Relaxed structures: P63mc ZnS(10-10) [4H polytype] on P-3m1 HfS2(0001)

1 cell of ZnS(10-10) on 4 of HfS2(0001), with [1-210] along [11-20]; the film is strained by +1.2% and −4.4% in the plane and +1.6% along its normal. The learned potential PET-MAD placed the film on the substrate, for up to three pairs of terminations. DFT then relaxed up to 6 Å on each side of the interface, with the rest of the substrate held and the rest of the film rigid, and the same atoms of each slab alone.

The interface (16 Hf, 56 S and 24 Zn atoms), relaxed in r2SCAN+rVV10:
96
Lattice="3.6298 0 0 0 12.5741 0 0 0 56" pbc="T T F"
S 1.813 1.04 6.979
S 3.628 4.183 6.979
S 1.813 7.327 6.979
S 3.628 10.47 6.979
Hf 1.81 3.13 8.414
Hf 3.624 6.273 8.414
Hf 1.81 9.417 8.414
Hf 3.624 12.56 8.414
S 3.626 2.088 9.849
S 1.812 5.232 9.849
S 3.626 8.375 9.849
S 1.812 11.519 9.849
S 1.815 1.048 12.86
S 0 4.191 12.86
S 1.815 7.335 12.86
S 0 10.478 12.86
Hf 0 0 14.296
Hf 1.815 3.143 14.296
Hf 0 6.287 14.296
Hf 1.815 9.431 14.296
S 0 2.096 15.732
S 1.815 5.239 15.732
S 0 8.383 15.732
S 1.815 11.526 15.732
S 1.815 1.048 18.745
S 0 4.191 18.745
S 1.815 7.335 18.745
S 0 10.478 18.745
Hf 0 0 20.181
Hf 1.815 3.143 20.181
Hf 0 6.287 20.181
Hf 1.815 9.431 20.181
S 0 2.096 21.617
S 1.815 5.239 21.617
S 0 8.383 21.617
S 1.815 11.526 21.617
S 0.002 4.159 24.524
S 1.817 7.421 24.545
S 1.817 1.003 24.687
S 0.002 10.501 24.699
Hf 0.002 6.305 25.935
Hf 1.817 3.195 25.977
Hf 1.817 9.411 26.131
Hf 0.002 12.556 26.139
S 1.817 5.264 27.335
S 0.002 2.158 27.512
S 0.002 8.318 27.502
S 1.817 11.523 27.607
S 0.002 4.911 29.928
Zn 3.629 2.731 30.041
S 1.817 8.026 30.83
S 1.815 1.651 30.928
Zn 1.817 5.756 31.013
Zn 1.815 12.05 31.426
Zn 0.002 8.521 32.054
S 0.001 10.994 32.156
Zn 1.817 2.521 33.183
S 1.818 4.803 33.182
S 0.002 1.613 34.301
Zn 0.003 5.599 34.335
S 0.003 7.915 34.314
Zn 0.001 11.864 34.355
Zn 1.817 8.708 35.474
S 1.816 11.037 35.491
Zn 0.003 2.42 36.507
S 0.004 4.749 36.49
S 1.818 1.603 37.671
Zn 1.818 5.564 37.656
S 1.818 7.891 37.651
Zn 1.816 11.851 37.664
Zn 0.003 8.708 38.813
S 0.001 11.037 38.831
Zn 1.818 2.42 39.847
S 1.819 4.749 39.83
S 0.003 1.603 41.011
Zn 0.003 5.564 40.996
S 0.003 7.891 40.99
Zn 0.001 11.851 41.003
Zn 1.817 8.708 42.153
S 1.816 11.037 42.171
Zn 0.003 2.42 43.187
S 0.004 4.749 43.169
S 1.817 1.61 44.333
Zn 1.818 5.587 44.279
S 1.818 7.911 44.347
Zn 1.817 11.856 44.355
Zn 0.003 8.846 45.423
S 0.002 11.123 45.59
S 1.815 4.697 46.461
Zn 1.817 2.165 46.591
Zn 3.629 5.797 47.088
S 0.002 7.954 47.686
S 0.001 1.749 47.822
Zn 0.003 12.051 47.894
Zn 1.817 9.186 48.296
S 1.817 11.202 49.028

The strained slab of P63mc ZnS(10-10) [4H polytype] alone (24 S and 24 Zn atoms), relaxed in r2SCAN+rVV10:
48
Lattice="3.6298 0 0 0 12.5741 0 0 0 33.6" pbc="T T F"
S 0.003 4.918 7.082
Zn 0.003 2.905 7.839
Zn 1.818 5.767 8.221
S 1.818 8.037 8.299
S 1.818 1.677 8.45
Zn 1.817 12.089 9.026
Zn 0.003 8.455 9.534
S 0.002 10.987 9.658
S 1.819 4.833 10.54
Zn 1.818 2.565 10.72
S 0.003 1.619 11.79
Zn 0.004 5.577 11.766
S 0.004 7.901 11.8
Zn 0.003 11.862 11.839
Zn 1.819 8.709 12.944
S 1.818 11.039 12.962
Zn 0.004 2.422 13.978
S 0.005 4.751 13.96
S 1.82 1.604 15.141
Zn 1.82 5.565 15.127
S 1.82 7.892 15.121
Zn 1.818 11.852 15.134
Zn 0.004 8.709 16.284
S 0.003 11.039 16.302
Zn 1.819 2.422 17.317
S 1.82 4.751 17.3
S 0.005 1.604 18.481
Zn 0.005 5.565 18.466
S 0.005 7.892 18.461
Zn 0.003 11.852 18.474
Zn 1.819 8.709 19.624
S 1.818 11.039 19.641
S 0.005 4.751 20.64
Zn 0.004 2.422 20.657
Zn 1.82 5.588 21.75
S 1.819 1.612 21.804
S 1.82 7.913 21.818
Zn 1.818 11.858 21.825
Zn 0.004 8.848 22.894
S 0.003 11.124 23.06
S 1.817 4.699 23.931
Zn 1.819 2.167 24.061
Zn 0.001 5.799 24.558
S 0.004 7.956 25.156
S 0.003 1.75 25.292
Zn 0.004 12.053 25.365
Zn 1.818 9.187 25.766
S 1.819 11.203 26.498
